Relaxed point defects in Zr3N4 (Cmcm)

Each is one defect in a periodic cell, named by the atoms that it adds and removes. Nearby atoms may have rearranged, and its site needn't be the most stable one. Unless it was free, the lattice is the bulk crystal's, which may come from another functional.

One N vacancy (N55Zr42, net moment 0.3 μB), relaxed in r2SCAN:
97
Lattice="0 -10.4694 0 0 0 10.4779 -10.954 5.2347 0" pbc="T T T"
N -7.824 -5.218 0.004
N -4.687 -5.224 0.024
N -1.55 -5.237 0.027
N -9.404 -0.003 0.027
N -6.267 0.011 0.024
N -3.13 0.017 0.004
Zr 0 -6.714 0.57
Zr -6.256 -6.602 0.769
Zr -3.124 -6.601 0.777
Zr -7.83 -1.367 0.777
Zr -4.698 -1.368 0.769
Zr -1.551 -1.361 0.761
Zr -9.403 3.873 0.761
N -4.693 -8.067 1.279
N -1.537 -8.059 1.272
N -9.417 -2.825 1.272
N -6.261 -2.832 1.279
N -3.119 -2.829 1.292
N 0 -2.839 1.283
N -7.835 2.406 1.292
Zr 0 -9.225 2.619
N -9.395 -5.494 2.619
N -6.269 -5.503 2.619
N -3.081 -5.479 2.619
Zr -7.833 -4.027 2.619
Zr -4.729 -4.016 2.619
Zr -1.675 -3.894 2.619
N -4.685 -0.268 2.619
N -1.559 -0.259 2.619
N -7.873 -0.244 2.619
Zr -6.225 1.218 2.619
Zr -3.121 1.208 2.619
Zr -9.279 1.34 2.619
N -3.119 -2.829 3.947
N -7.835 2.406 3.947
N -4.693 -8.067 3.96
N -1.537 -8.059 3.967
N -9.417 -2.825 3.967
N -6.261 -2.832 3.96
N 0 -2.839 3.956
Zr -6.256 -6.602 4.47
Zr -3.124 -6.601 4.462
Zr -7.83 -1.367 4.462
Zr -4.698 -1.368 4.47
Zr -1.551 -1.361 4.478
Zr -9.403 3.873 4.478
Zr 0 -6.714 4.669
N -7.824 -5.218 5.235
N -4.687 -5.224 5.215
N -1.55 -5.237 5.212
N -9.404 -0.003 5.212
N -6.267 0.011 5.215
N -3.13 0.017 5.235
N 0 -0.004 5.265
Zr -1.597 -9.138 6.025
Zr -9.357 -3.903 6.025
Zr -6.249 -3.854 6.004
Zr -3.125 -3.857 6.004
Zr 0 -3.859 5.99
Zr -7.829 1.378 6.004
Zr -4.705 1.381 6.004
N -3.134 -7.626 6.51
N 0 -7.616 6.523
N -7.82 -2.391 6.51
N -4.683 -2.392 6.51
N -1.566 -2.4 6.513
N -9.388 2.835 6.513
N -6.271 2.843 6.51
Zr -7.812 -6.463 7.858
Zr -4.695 -6.453 7.858
Zr -1.582 -6.436 7.858
N -9.39 -4.97 7.858
N -6.254 -4.965 7.858
N -3.126 -4.959 7.858
N 0 -4.961 7.858
Zr -9.372 -1.202 7.858
Zr -6.259 -1.219 7.858
Zr -3.142 -1.228 7.858
Zr 0 -1.238 7.858
N -7.828 0.276 7.858
N -4.7 0.27 7.858
N -1.564 0.265 7.858
N -3.134 -7.626 9.207
N 0 -7.616 9.194
N -7.82 -2.391 9.207
N -4.683 -2.392 9.207
N -1.566 -2.4 9.204
N -9.388 2.835 9.204
N -6.271 2.843 9.207
Zr -1.597 -9.138 9.692
Zr -9.357 -3.903 9.692
Zr -6.249 -3.854 9.713
Zr -3.125 -3.857 9.713
Zr 0 -3.859 9.727
Zr -7.829 1.378 9.713
Zr -4.705 1.381 9.713
N 0 -0.004 10.452
